Relaxed structures from a DFT study of Sb on N's site in AlN (P63mc)

They can include metastable forms and reference structures, such as a clean host or a free molecule. Learned potentials proposed many of the starting structures, and made any amorphous part.

A periodic cell (Al150N149Sb, charge +2, net moment 2 μB), relaxed in r2SCAN:
300
Lattice="15.5355 0 0 -7.7677 13.4541 0 0 0 14.9367" pbc="T T T"
Al -0.005 1.79 -0.001
Al 9.325 1.79 -0.001
Al 12.428 1.795 -0.001
Al -1.56 4.481 0
Al 10.88 4.481 0
Al -4.657 9.867 -0.001
Al -1.559 9.867 -0.001
Al 3.106 12.565 0
Al 6.214 12.565 0
Al 4.66 6.254 1.61
N 4.66 4.393 1.766
N 3.057 7.207 1.799
N 6.262 7.206 1.8
N 0 1.796 1.9
N 3.103 1.773 1.889
N 6.217 1.773 1.889
N 9.32 1.796 1.9
N 12.428 1.796 1.898
N -1.552 4.484 1.901
N 1.564 4.488 1.901
N 7.756 4.488 1.901
N 10.872 4.484 1.9
N -3.108 7.177 1.896
N -0.007 7.177 1.898
N 9.327 7.177 1.898
N -4.66 9.864 1.9
N -1.556 9.865 1.9
N 1.545 9.875 1.893
N 4.66 9.863 1.904
N 7.774 9.875 1.894
N -3.108 12.548 1.897
N -6.212 12.553 1.892
N -0.004 12.553 1.892
N 3.107 12.56 1.9
N 6.213 12.56 1.9
Al 1.545 0.886 2.48
Al 4.66 0.882 2.481
Al 7.775 0.886 2.48
Al 10.877 0.902 2.488
Al 13.979 0.902 2.488
Al -0.001 3.586 2.49
Al 3.103 3.558 2.469
Al 6.217 3.557 2.469
Al 9.322 3.586 2.49
Al 12.428 3.586 2.487
Al -1.562 6.275 2.48
Al 1.541 6.281 2.47
Al 7.779 6.281 2.47
Al 10.883 6.275 2.48
Al -3.108 8.968 2.485
Al -0.006 8.975 2.483
Al 3.095 8.991 2.478
Al 6.224 8.991 2.477
Al 9.326 8.974 2.483
Al -4.662 11.658 2.485
Al -1.554 11.658 2.485
Al 1.55 11.673 2.48
Al 4.66 11.671 2.491
Al 7.77 11.673 2.48
Sb 4.659 6.273 4.162
N 1.528 0.873 4.38
N 4.66 0.878 4.393
N 7.793 0.872 4.38
N 10.878 0.909 4.387
N 13.978 0.909 4.387
N 3.059 3.481 4.384
N 6.265 3.477 4.384
N 0.004 3.595 4.392
N 9.318 3.594 4.392
N 12.428 3.589 4.387
N -1.574 6.272 4.381
N 1.507 6.296 4.392
N 7.814 6.295 4.392
N 10.895 6.271 4.381
N -3.108 8.966 4.388
N -0.005 8.976 4.395
N 9.324 8.975 4.395
N 3.044 9.09 4.389
N 6.274 9.086 4.389
N -4.663 11.657 4.388
N -1.553 11.657 4.388
N 1.543 11.705 4.38
N 4.66 11.679 4.393
N 7.777 11.704 4.38
Al 3.067 1.706 4.983
Al 6.254 1.704 4.983
Al -0.006 1.795 4.976
Al 9.327 1.794 4.976
Al 12.428 1.8 4.978
Al -1.558 4.479 4.978
Al 1.555 4.473 4.994
Al 7.766 4.471 4.994
Al 10.879 4.479 4.978
Al -3.107 7.178 4.98
Al -0.075 7.183 4.983
Al 9.396 7.183 4.983
Al -4.65 9.871 4.981
Al -1.566 9.871 4.981
Al 4.659 9.902 4.995
Al 1.497 9.961 4.985
Al 7.822 9.96 4.985
Al -3.108 12.538 4.981
Al -6.21 12.559 4.982
Al -0.005 12.558 4.982
Al 3.106 12.577 4.977
Al 6.214 12.578 4.977
Al 4.663 4.039 5.116
Al 2.737 7.456 5.161
Al 6.588 7.454 5.163
N 0.002 1.795 6.876
N 3.105 1.784 6.884
N 6.215 1.784 6.884
N 9.318 1.795 6.876
N 12.428 1.797 6.878
N 4.66 4.437 6.941
N -1.554 4.487 6.877
N 1.56 4.488 6.894
N 7.76 4.488 6.894
N 10.874 4.487 6.877
N -3.108 7.177 6.877
N -0.002 7.176 6.881
N 9.321 7.176 6.881
N -4.66 9.865 6.879
N -1.556 9.865 6.879
N 1.549 9.874 6.886
N 4.66 9.871 6.898
N 7.77 9.874 6.886
N -6.212 12.555 6.88
N -3.108 12.55 6.878
N -0.004 12.555 6.88
N 3.104 12.562 6.878
N 6.216 12.562 6.878
N 3.07 7.208 6.959
N 6.249 7.207 6.958
Al 1.544 0.89 7.476
Al 4.66 0.883 7.476
Al 7.776 0.89 7.477
Al 10.876 0.903 7.469
Al 13.98 0.903 7.469
Al -0.009 3.583 7.469
Al 3.08 3.562 7.52
Al 6.241 3.562 7.521
Al 9.33 3.583 7.47
Al 12.428 3.588 7.469
Al -1.563 6.275 7.475
Al 1.521 6.264 7.525
Al 4.659 6.276 7.473
Al 7.799 6.263 7.526
Al 10.883 6.275 7.475
Al -3.108 8.97 7.473
Al -0.009 8.975 7.478
Al 3.104 9.019 7.536
Al 6.215 9.019 7.536
Al 9.328 8.975 7.478
Al -4.66 11.658 7.473
Al -1.555 11.658 7.473
Al 1.551 11.676 7.479
Al 4.66 11.681 7.473
Al 7.769 11.675 7.479
N 1.549 0.895 9.37
N 4.66 0.892 9.369
N 7.771 0.895 9.37
N 10.875 0.899 9.367
N 13.981 0.899 9.367
N -0.004 3.586 9.366
N 3.102 3.583 9.404
N 6.218 3.583 9.404
N 9.324 3.586 9.366
N 12.428 3.589 9.367
N -1.555 6.278 9.369
N 1.549 6.278 9.406
N 4.66 6.278 9.378
N 7.771 6.278 9.406
N 10.875 6.278 9.369
N -3.108 8.968 9.369
N -0.002 8.97 9.371
N 3.106 8.978 9.414
N 6.214 8.978 9.414
N 9.322 8.97 9.371
N -4.662 11.659 9.369
N -1.554 11.659 9.369
N 1.554 11.664 9.372
N 4.66 11.668 9.369
N 7.766 11.663 9.372
Al -0.004 1.792 9.96
Al 3.105 1.775 9.965
Al 6.215 1.775 9.965
Al 9.324 1.792 9.96
Al 12.428 1.796 9.958
Al -1.558 4.483 9.96
Al 1.537 4.475 9.972
Al 4.66 4.483 9.979
Al 7.783 4.475 9.972
Al 10.878 4.483 9.96
Al -3.108 7.177 9.961
Al -0.015 7.182 9.969
Al 3.107 7.176 9.982
Al 6.213 7.176 9.982
Al 9.335 7.182 9.969
Al -4.657 9.867 9.962
Al -1.558 9.868 9.962
Al 1.538 9.878 9.972
Al 4.66 9.89 9.981
Al 7.782 9.878 9.972
Al -6.213 12.556 9.961
Al -3.108 12.55 9.961
Al -0.002 12.556 9.961
Al 3.106 12.565 9.962
Al 6.214 12.565 9.962
N -0.002 1.793 11.857
N 3.106 1.778 11.854
N 6.214 1.778 11.854
N 9.322 1.793 11.857
N 12.428 1.795 11.857
N -1.556 4.485 11.858
N 1.541 4.478 11.858
N 4.66 4.488 11.899
N 7.779 4.478 11.858
N 10.876 4.485 11.858
N -3.108 7.176 11.858
N -0.011 7.181 11.859
N 3.112 7.172 11.902
N 6.208 7.172 11.902
N 9.331 7.181 11.859
N -4.659 9.866 11.858
N -1.557 9.866 11.858
N 1.542 9.873 11.861
N 4.66 9.881 11.865
N 7.778 9.873 11.861
N -6.214 12.555 11.857
N -3.108 12.551 11.857
N -0.002 12.555 11.857
N 3.106 12.56 11.859
N 6.214 12.56 11.859
Al 1.547 0.89 12.445
Al 4.66 0.885 12.445
Al 7.773 0.89 12.445
Al 10.876 0.899 12.448
Al 13.979 0.899 12.448
Al 3.082 3.565 12.42
Al 6.238 3.565 12.42
Al 12.428 3.586 12.448
Al -1.562 6.276 12.448
Al 1.526 6.268 12.426
Al 7.794 6.268 12.426
Al 10.882 6.276 12.448
Al -3.108 8.969 12.448
Al -0.009 8.973 12.45
Al 3.101 8.998 12.428
Al 6.219 8.998 12.428
Al -4.661 11.658 12.447
Al -1.555 11.658 12.447
Al 1.551 11.669 12.448
Al 7.769 11.669 12.448
Al -0.013 3.581 12.451
Al 9.333 3.581 12.451
Al 4.66 6.276 12.475
Al 9.329 8.973 12.45
Al 4.66 11.677 12.454
N 1.543 0.888 14.343
N 4.66 0.891 14.343
N 7.777 0.888 14.343
N 10.876 0.899 14.347
N 13.979 0.899 14.347
N -0.008 3.584 14.35
N 3.07 3.553 14.309
N 6.25 3.553 14.309
N 9.328 3.584 14.35
N 12.428 3.587 14.347
N -1.562 6.274 14.347
N 1.515 6.264 14.32
N 7.805 6.264 14.32
N 10.882 6.274 14.347
N -3.108 8.968 14.347
N -0.002 8.969 14.349
N 3.099 9.01 14.321
N 6.22 9.009 14.321
N 9.322 8.969 14.349
N -4.662 11.657 14.345
N -1.554 11.657 14.345
N 1.553 11.67 14.345
N 7.767 11.669 14.345
N 4.66 11.67 14.352
N 4.66 6.273 14.489
Al 4.66 4.337 14.813
Al 2.995 7.24 14.826
Al 6.324 7.24 14.826
Al 3.094 1.763 14.927
Al 6.226 1.763 14.927
Al 1.54 4.473 14.927
Al 7.78 4.473 14.928
Al -3.108 7.177 14.934
Al -0.027 7.177 14.932
Al 9.347 7.177 14.933
Al 1.536 9.889 14.931
Al 4.66 9.885 14.932
Al 7.783 9.889 14.932
Al -3.108 12.549 14.934
Al -6.213 12.554 14.932
Al -0.002 12.554 14.932

A periodic cell (Al150N149Sb, charge +1, net moment 1 μB), relaxed in r2SCAN:
300
Lattice="15.5355 0 0 -7.7677 13.4541 0 0 0 14.9367" pbc="T T T"
Al -0.005 1.791 0.002
Al 9.325 1.791 0.002
Al 12.428 1.794 0.002
Al -1.559 4.482 0.002
Al 10.879 4.482 0.002
Al -4.658 9.868 0
Al -1.558 9.868 0
Al -3.108 12.553 0
Al 3.106 12.562 0.002
Al 6.214 12.562 0.002
Al 4.66 6.278 1.681
N 4.66 4.407 1.782
N 3.039 7.214 1.783
N 6.281 7.214 1.782
N -0.001 1.795 1.902
N 3.103 1.779 1.892
N 6.217 1.779 1.892
N 9.321 1.795 1.902
N 12.428 1.794 1.899
N -1.554 4.484 1.902
N 1.561 4.489 1.903
N 7.759 4.489 1.903
N 10.874 4.484 1.902
N -3.108 7.179 1.893
N -0.015 7.18 1.892
N 9.335 7.18 1.892
N -4.658 9.868 1.899
N -1.558 9.868 1.899
N 1.542 9.876 1.892
N 4.66 9.857 1.903
N 7.778 9.876 1.892
N -6.211 12.555 1.893
N -3.108 12.553 1.899
N -0.004 12.555 1.893
N 3.107 12.557 1.902
N 6.213 12.557 1.902
Al 1.547 0.889 2.484
Al 4.66 0.888 2.486
Al 7.773 0.889 2.484
Al 10.876 0.898 2.491
Al 13.979 0.898 2.491
Al -0.001 3.587 2.494
Al 3.103 3.568 2.485
Al 6.216 3.568 2.485
Al 9.321 3.587 2.494
Al 12.428 3.585 2.491
Al -1.564 6.278 2.484
Al 1.534 6.286 2.485
Al 7.786 6.286 2.485
Al 10.884 6.278 2.484
Al -3.108 8.97 2.487
Al -0.008 8.974 2.486
Al 3.091 8.982 2.485
Al 6.229 8.982 2.485
Al 9.328 8.974 2.486
Al -4.661 11.66 2.487
Al -1.554 11.66 2.487
Al 1.549 11.669 2.484
Al 4.66 11.661 2.494
Al 7.771 11.669 2.484
Sb 4.66 6.279 4.231
N 1.526 0.866 4.383
N 4.66 0.876 4.396
N 7.794 0.866 4.383
N 10.879 0.9 4.389
N 13.976 0.9 4.389
N 3.049 3.465 4.391
N 6.271 3.465 4.391
N -0.004 3.586 4.394
N 9.324 3.586 4.394
N 12.428 3.582 4.389
N -1.594 6.27 4.383
N 1.417 6.29 4.391
N 7.902 6.29 4.391
N 10.914 6.27 4.383
N -3.108 8.97 4.39
N -0.018 8.98 4.396
N 9.338 8.98 4.396
N 3.029 9.081 4.391
N 6.291 9.081 4.391
N -4.661 11.66 4.39
N -1.555 11.66 4.39
N 1.54 11.699 4.383
N 4.66 11.664 4.394
N 7.78 11.699 4.383
Al 3.064 1.705 4.987
Al 6.256 1.705 4.987
Al -0.008 1.79 4.977
Al 9.328 1.79 4.977
Al 12.428 1.794 4.979
Al -1.561 4.48 4.977
Al 1.549 4.483 4.987
Al 7.771 4.483 4.987
Al 10.881 4.48 4.977
Al -3.108 7.179 4.984
Al -0.098 7.183 4.987
Al 9.418 7.183 4.987
Al -4.647 9.874 4.983
Al -1.568 9.874 4.983
Al 1.497 9.947 4.987
Al 4.66 9.87 4.987
Al 7.823 9.947 4.987
Al -3.108 12.541 4.983
Al -6.212 12.555 4.984
Al -0.004 12.555 4.984
Al 3.107 12.565 4.977
Al 6.213 12.565 4.977
Al 4.66 4.057 5.107
Al 2.736 7.389 5.108
Al 6.584 7.39 5.108
N 0 1.791 6.879
N 3.102 1.778 6.89
N 6.218 1.778 6.89
N 9.32 1.791 6.879
N 12.428 1.794 6.88
N 4.66 4.424 6.949
N -1.556 4.486 6.879
N 1.555 4.486 6.894
N 7.764 4.486 6.894
N 10.876 4.486 6.879
N -3.108 7.179 6.883
N -0.016 7.179 6.89
N 3.054 7.206 6.95
N 6.266 7.206 6.949
N 9.336 7.179 6.89
N -4.657 9.869 6.882
N -1.559 9.869 6.882
N 1.542 9.878 6.89
N 4.66 9.863 6.894
N 7.778 9.878 6.89
N -6.212 12.555 6.883
N -3.108 12.552 6.882
N -0.004 12.555 6.883
N 3.104 12.558 6.879
N 6.216 12.558 6.879
Al 4.66 6.279 7.444
Al 1.544 0.889 7.479
Al 4.66 0.885 7.478
Al 7.776 0.889 7.479
Al 10.876 0.898 7.469
Al 13.979 0.898 7.469
Al -0.009 3.583 7.467
Al 3.079 3.563 7.515
Al 6.24 3.563 7.515
Al 9.329 3.583 7.467
Al 12.428 3.585 7.469
Al -1.566 6.275 7.479
Al 1.518 6.268 7.516
Al 7.802 6.268 7.516
Al 10.886 6.275 7.479
Al -3.108 8.971 7.475
Al -0.011 8.975 7.478
Al 3.098 9.005 7.516
Al 6.222 9.005 7.516
Al 9.331 8.975 7.478
Al -4.66 11.659 7.475
Al -1.556 11.659 7.475
Al 1.55 11.672 7.479
Al 4.66 11.67 7.467
Al 7.77 11.672 7.479
N 1.549 0.895 9.373
N 4.66 0.893 9.373
N 7.771 0.895 9.373
N 10.875 0.898 9.368
N 13.98 0.898 9.368
N -0.006 3.584 9.366
N 3.1 3.582 9.403
N 6.22 3.582 9.403
N 9.326 3.584 9.366
N 12.428 3.586 9.368
N -1.558 6.276 9.373
N 1.544 6.276 9.403
N 4.66 6.279 9.363
N 7.776 6.276 9.403
N 10.878 6.276 9.373
N -3.108 8.969 9.372
N -0.004 8.971 9.373
N 3.104 8.978 9.403
N 6.215 8.978 9.403
N 9.324 8.971 9.373
N -4.662 11.66 9.372
N -1.554 11.66 9.372
N 1.553 11.665 9.373
N 4.66 11.667 9.366
N 7.767 11.665 9.373
Al -0.005 1.792 9.961
Al 3.104 1.779 9.965
Al 6.216 1.779 9.965
Al 9.325 1.792 9.961
Al 12.428 1.794 9.959
Al -1.558 4.482 9.961
Al 1.537 4.476 9.968
Al 4.66 4.486 9.967
Al 7.783 4.476 9.968
Al 10.878 4.482 9.961
Al -3.108 7.177 9.963
Al -0.015 7.181 9.966
Al 3.108 7.175 9.967
Al 6.212 7.175 9.967
Al 9.335 7.181 9.966
Al -4.658 9.868 9.963
Al -1.558 9.868 9.963
Al 1.541 9.876 9.966
Al 4.66 9.884 9.968
Al 7.779 9.876 9.966
Al -6.214 12.557 9.963
Al -3.108 12.553 9.963
Al -0.002 12.557 9.963
Al 3.107 12.562 9.961
Al 6.213 12.562 9.961
N -0.003 1.793 11.859
N 3.106 1.781 11.856
N 6.214 1.781 11.856
N 9.323 1.793 11.859
N 12.428 1.794 11.858
N -1.556 4.484 11.859
N 1.54 4.477 11.856
N 4.66 4.491 11.89
N 7.78 4.477 11.855
N 10.876 4.484 11.859
N -3.108 7.177 11.859
N -0.012 7.181 11.856
N 3.112 7.172 11.89
N 6.208 7.172 11.89
N 9.332 7.181 11.856
N -4.658 9.868 11.859
N -1.557 9.868 11.859
N 1.542 9.873 11.856
N 4.66 9.881 11.856
N 7.778 9.873 11.856
N -6.213 12.556 11.859
N -3.108 12.554 11.859
N -0.002 12.556 11.859
N 3.106 12.559 11.859
N 6.214 12.559 11.859
Al 1.548 0.892 12.448
Al 4.66 0.889 12.447
Al 7.772 0.892 12.448
Al 10.876 0.898 12.45
Al 13.979 0.898 12.45
Al 3.086 3.571 12.422
Al 6.234 3.571 12.422
Al 12.428 3.586 12.45
Al -1.561 6.276 12.448
Al 1.528 6.269 12.422
Al 7.792 6.269 12.422
Al 10.881 6.276 12.448
Al -3.108 8.97 12.448
Al -0.008 8.973 12.448
Al 3.102 8.995 12.422
Al 6.218 8.995 12.422
Al 9.328 8.973 12.447
Al -4.66 11.66 12.448
Al -1.555 11.66 12.448
Al 1.551 11.667 12.448
Al 7.769 11.667 12.448
Al -0.011 3.582 12.453
Al 9.331 3.582 12.453
Al 4.66 6.279 12.473
Al 4.66 11.672 12.453
N 1.545 0.891 14.344
N 4.66 0.894 14.345
N 7.775 0.891 14.344
N 10.876 0.898 14.348
N 13.979 0.898 14.348
N 3.075 3.561 14.312
N 6.245 3.561 14.312
N 12.428 3.586 14.348
N -1.563 6.274 14.344
N 1.514 6.265 14.312
N 7.806 6.265 14.312
N 10.883 6.274 14.344
N -3.108 8.97 14.346
N -0.003 8.971 14.345
N 3.099 9.01 14.312
N 6.221 9.01 14.312
N 9.323 8.971 14.345
N -4.661 11.66 14.346
N -1.555 11.66 14.346
N 1.552 11.67 14.344
N 7.768 11.67 14.344
N -0.007 3.584 14.351
N 9.327 3.584 14.351
N 4.66 11.667 14.351
N 4.66 6.278 14.479
Al 4.66 4.361 14.831
Al 2.999 7.237 14.831
Al 6.321 7.237 14.831
Al 3.096 1.772 14.932
Al 6.223 1.772 14.932
Al 1.542 4.479 14.932
Al 7.778 4.479 14.932
Al -3.108 7.177 14.934
Al -0.025 7.178 14.932
Al 9.345 7.178 14.932
Al 1.539 9.886 14.932
Al 4.66 9.878 14.932
Al 7.781 9.886 14.932
Al -6.213 12.556 14.934
Al -0.002 12.556 14.934

A periodic cell (Al150N149Sb), relaxed in r2SCAN:
300
Lattice="15.5355 0 0 -7.7677 13.4541 0 0 0 14.9367" pbc="T T T"
Al -0.003 1.793 0.005
Al 9.322 1.793 0.005
Al 12.427 1.794 0.004
Al -1.557 4.484 0.005
Al 10.875 4.484 0.005
Al -3.108 7.177 0
Al -4.661 9.867 0.001
Al -1.556 9.867 0.001
Al -6.215 12.557 0
Al -3.108 12.556 0.002
Al -0.002 12.557 0
Al 3.106 12.56 0.004
Al 6.213 12.56 0.005
N 4.659 4.389 1.74
N 3.023 7.223 1.74
N 6.296 7.223 1.74
N -0.002 1.796 1.904
N 3.102 1.78 1.892
N 6.217 1.78 1.892
N 9.32 1.796 1.904
N 12.427 1.794 1.901
N -1.554 4.483 1.904
N 1.564 4.491 1.901
N 7.755 4.491 1.901
N 10.872 4.483 1.904
Al 4.659 6.279 1.868
N -3.108 7.179 1.895
N -0.015 7.179 1.892
N 9.334 7.179 1.892
N -4.658 9.869 1.9
N -1.558 9.869 1.9
N 1.542 9.877 1.892
N 4.659 9.853 1.901
N 7.776 9.877 1.892
N -6.213 12.556 1.895
N -3.108 12.553 1.9
N -0.004 12.556 1.895
N 3.108 12.557 1.904
N 6.211 12.557 1.904
Al 1.549 0.892 2.485
Al 4.659 0.892 2.485
Al 7.769 0.892 2.485
Al 10.875 0.898 2.492
Al 13.979 0.898 2.492
Al 0.006 3.592 2.495
Al 3.12 3.58 2.48
Al 6.198 3.58 2.48
Al 9.313 3.592 2.494
Al 12.427 3.586 2.492
Al -1.561 6.279 2.485
Al 1.552 6.295 2.48
Al 7.766 6.295 2.48
Al 10.88 6.279 2.485
Al -3.108 8.969 2.487
Al -0.005 8.972 2.485
Al 3.091 8.961 2.48
Al 6.227 8.961 2.48
Al 9.324 8.972 2.485
Al -4.662 11.66 2.487
Al -1.555 11.66 2.487
Al 1.549 11.666 2.485
Al 4.659 11.652 2.494
Al 7.769 11.666 2.485
Sb 4.659 6.279 4.274
N 1.527 0.867 4.384
N 4.659 0.874 4.396
N 7.792 0.867 4.384
N 10.878 0.9 4.391
N 13.976 0.9 4.391
N 3.055 3.466 4.393
N 6.263 3.466 4.393
N -0.001 3.588 4.396
N 9.32 3.588 4.396
N 12.427 3.583 4.391
N -1.594 6.272 4.384
N 1.422 6.296 4.393
N 7.897 6.296 4.393
N 10.912 6.272 4.384
N -3.108 8.97 4.391
N -0.022 8.981 4.396
N 9.34 8.981 4.396
N 3.026 9.074 4.393
N 6.293 9.074 4.393
N -4.661 11.66 4.391
N -1.556 11.66 4.391
N 1.539 11.698 4.384
N 4.659 11.66 4.396
N 7.78 11.698 4.384
Al 3.067 1.712 4.986
Al 6.251 1.712 4.986
Al -0.006 1.793 4.976
Al 9.324 1.793 4.976
Al 12.427 1.794 4.979
Al -1.558 4.482 4.976
Al 1.561 4.49 4.984
Al 7.758 4.49 4.984
Al 10.877 4.482 4.976
Al -3.108 7.179 4.983
Al -0.092 7.184 4.986
Al 9.41 7.184 4.986
Al -4.649 9.874 4.983
Al -1.568 9.874 4.983
Al 1.5 9.941 4.985
Al 4.659 9.856 4.984
Al 7.818 9.941 4.985
Al -3.108 12.542 4.983
Al -6.213 12.556 4.983
Al -0.004 12.556 4.983
Al 3.107 12.562 4.976
Al 6.212 12.562 4.976
Al 4.659 4.085 5.137
Al 2.759 7.376 5.137
Al 6.559 7.376 5.137
N -0.002 1.791 6.879
N 3.098 1.772 6.89
N 6.22 1.772 6.89
N 9.32 1.791 6.879
N 12.427 1.794 6.88
N -1.558 4.486 6.879
N 1.555 4.486 6.895
N 7.764 4.486 6.895
N 10.876 4.486 6.879
N -3.108 7.18 6.883
N -0.024 7.18 6.89
N 9.343 7.18 6.89
N -4.656 9.87 6.883
N -1.561 9.87 6.883
N 1.537 9.884 6.89
N 4.659 9.863 6.895
N 7.782 9.884 6.89
N -6.212 12.555 6.883
N -3.108 12.551 6.883
N -0.005 12.555 6.883
N 3.103 12.559 6.879
N 6.215 12.559 6.879
N 4.659 4.392 6.99
N 3.025 7.222 6.99
N 6.293 7.222 6.99
Al 4.659 6.279 7.39
Al 1.543 0.888 7.478
Al 4.659 0.886 7.477
Al 7.776 0.888 7.478
Al 10.875 0.898 7.469
Al 13.979 0.898 7.469
Al -0.008 3.584 7.465
Al 3.077 3.556 7.523
Al 6.241 3.556 7.523
Al 9.326 3.584 7.465
Al 12.427 3.586 7.469
Al -1.568 6.275 7.478
Al 1.51 6.27 7.523
Al 7.808 6.27 7.523
Al 10.886 6.275 7.478
Al -3.108 8.971 7.475
Al -0.011 8.975 7.477
Al 3.093 9.01 7.523
Al 6.226 9.01 7.523
Al 9.33 8.975 7.477
Al -4.661 11.66 7.475
Al -1.556 11.66 7.475
Al 1.549 11.673 7.478
Al 4.659 11.668 7.465
Al 7.77 11.673 7.478
N 4.659 6.279 9.338
N 1.546 0.893 9.374
N 4.659 0.892 9.373
N 7.772 0.893 9.374
N 10.875 0.898 9.369
N 13.979 0.898 9.369
N -0.011 3.582 9.365
N 3.09 3.575 9.407
N 6.229 3.575 9.407
N 9.33 3.582 9.365
N 12.427 3.586 9.369
N -1.561 6.276 9.374
N 1.533 6.271 9.407
N 7.786 6.271 9.407
N 10.88 6.276 9.374
N -3.108 8.969 9.373
N -0.006 8.972 9.373
N 3.103 8.99 9.407
N 6.216 8.99 9.407
N 9.325 8.972 9.373
N -4.662 11.661 9.373
N -1.555 11.661 9.373
N 1.552 11.667 9.374
N 4.659 11.672 9.365
N 7.767 11.667 9.374
Al 4.659 4.489 9.943
Al 3.109 7.174 9.943
Al 6.209 7.174 9.943
Al -0.006 1.792 9.961
Al 3.103 1.778 9.967
Al 6.216 1.778 9.967
Al 9.325 1.792 9.961
Al 12.427 1.794 9.96
Al -1.559 4.482 9.961
Al 1.533 4.474 9.969
Al 7.785 4.474 9.969
Al 10.877 4.482 9.961
Al -3.108 7.176 9.965
Al -0.017 7.181 9.967
Al 9.336 7.181 9.967
Al -4.659 9.868 9.964
Al -1.558 9.868 9.964
Al 1.539 9.877 9.967
Al 4.659 9.888 9.969
Al 7.779 9.877 9.967
Al -6.215 12.557 9.965
Al -3.108 12.554 9.964
Al -0.002 12.557 9.965
Al 3.106 12.562 9.961
Al 6.212 12.562 9.961
N -0.004 1.792 11.86
N 3.105 1.777 11.855
N 6.214 1.777 11.855
N 9.322 1.792 11.86
N 12.427 1.794 11.86
N -1.557 4.484 11.86
N 1.536 4.476 11.851
N 4.659 4.486 11.861
N 7.782 4.476 11.851
N 10.876 4.484 11.86
N -3.108 7.177 11.861
N -0.016 7.183 11.855
N 3.107 7.175 11.861
N 6.211 7.175 11.861
N 9.335 7.183 11.855
N -4.658 9.869 11.86
N -1.558 9.869 11.86
N 1.538 9.876 11.855
N 4.659 9.885 11.851
N 7.78 9.876 11.855
N -6.214 12.557 11.861
N -3.108 12.553 11.86
N -0.003 12.557 11.861
N 3.106 12.56 11.86
N 6.213 12.56 11.86
Al 4.659 0.89 12.449
Al 3.089 3.575 12.413
Al 6.229 3.575 12.413
Al 1.533 6.271 12.413
Al 4.659 6.279 12.446
Al 7.786 6.271 12.413
Al -0.007 8.973 12.449
Al 3.103 8.99 12.413
Al 6.216 8.99 12.413
Al 9.326 8.973 12.449
Al 1.548 0.894 12.451
Al 7.77 0.894 12.451
Al 10.875 0.898 12.452
Al 13.979 0.898 12.452
Al -0.009 3.583 12.455
Al 9.328 3.583 12.455
Al 12.427 3.587 12.452
Al -1.56 6.277 12.451
Al 10.878 6.277 12.451
Al -3.108 8.97 12.451
Al -4.661 11.66 12.451
Al -1.556 11.66 12.451
Al 1.551 11.665 12.451
Al 4.659 11.669 12.455
Al 7.768 11.665 12.451
N 1.546 0.893 14.347
N 4.659 0.895 14.345
N 7.773 0.893 14.347
N 3.076 3.564 14.297
N 6.243 3.564 14.297
N -1.562 6.275 14.347
N 1.517 6.264 14.297
N 7.802 6.264 14.297
N 10.881 6.275 14.347
N -3.108 8.97 14.348
N -0.004 8.971 14.345
N 3.1 9.007 14.297
N 6.218 9.007 14.297
N 9.322 8.971 14.345
N -4.661 11.66 14.348
N -1.556 11.66 14.348
N 1.551 11.668 14.347
N 7.767 11.668 14.347
N 10.875 0.898 14.35
N 13.979 0.898 14.35
N -0.007 3.585 14.352
N 9.325 3.585 14.352
N 12.427 3.586 14.35
N 4.659 6.279 14.396
N 4.659 11.667 14.352
Al 4.659 4.397 14.822
Al 3.03 7.22 14.822
Al 6.289 7.22 14.822
Al 3.099 1.784 14.931
Al 6.219 1.784 14.931
Al 1.55 4.484 14.927
Al 7.768 4.484 14.927
Al -0.013 7.175 14.931
Al 9.331 7.175 14.931
Al 1.547 9.877 14.931
Al 4.659 9.869 14.927
Al 7.772 9.877 14.931
